Relaxed surfaces of ZrSc2Se3 (P-3m1)

Miller indices refer to the conventional cell with roughly a = 3.8 Å, c = 9.4 Å. A slab's termination, or an adsorbate's site, needn't be the most stable one. Unless it was free, the lattice is the bulk crystal's, which may come from another functional.

A (10-12) slab (10 Sc, 15 Se and 5 Zr atoms), relaxed in r2SCAN+rVV10 with the first 6 atoms held:
30
Lattice="3.8334 0 0 0 11.5969 0 0 0 25.9303" pbc="T T F"
Se 0 3.931 12.944
Sc 1.917 9.733 12.946
Se 0 0.096 12.965
Sc 1.917 2.057 12.984
Zr 1.917 5.895 12.965
Se 0 7.858 12.987
Se 0 7.701 6.851
Se 0 0.028 7.24
Se 0 3.902 7.327
Sc 1.917 1.94 7.746
Sc 1.917 5.897 7.674
Zr 1.917 9.498 7.701
Zr 0 7.995 9.644
Sc 0 0.116 10.017
Sc 0 4 10.126
Se 1.917 2.049 10.321
Se 1.917 5.98 10.274
Se 1.917 9.817 10.32
Se 1.917 1.972 15.611
Se 1.917 9.74 15.61
Se 1.917 5.809 15.656
Sc 0 7.789 15.804
Sc 0 0.077 15.913
Zr 0 3.794 16.286
Zr 1.917 2.292 18.23
Sc 1.917 9.85 18.185
Sc 1.917 5.892 18.256
Se 0 7.888 18.604
Se 0 0.164 18.69
Se 0 4.088 19.079
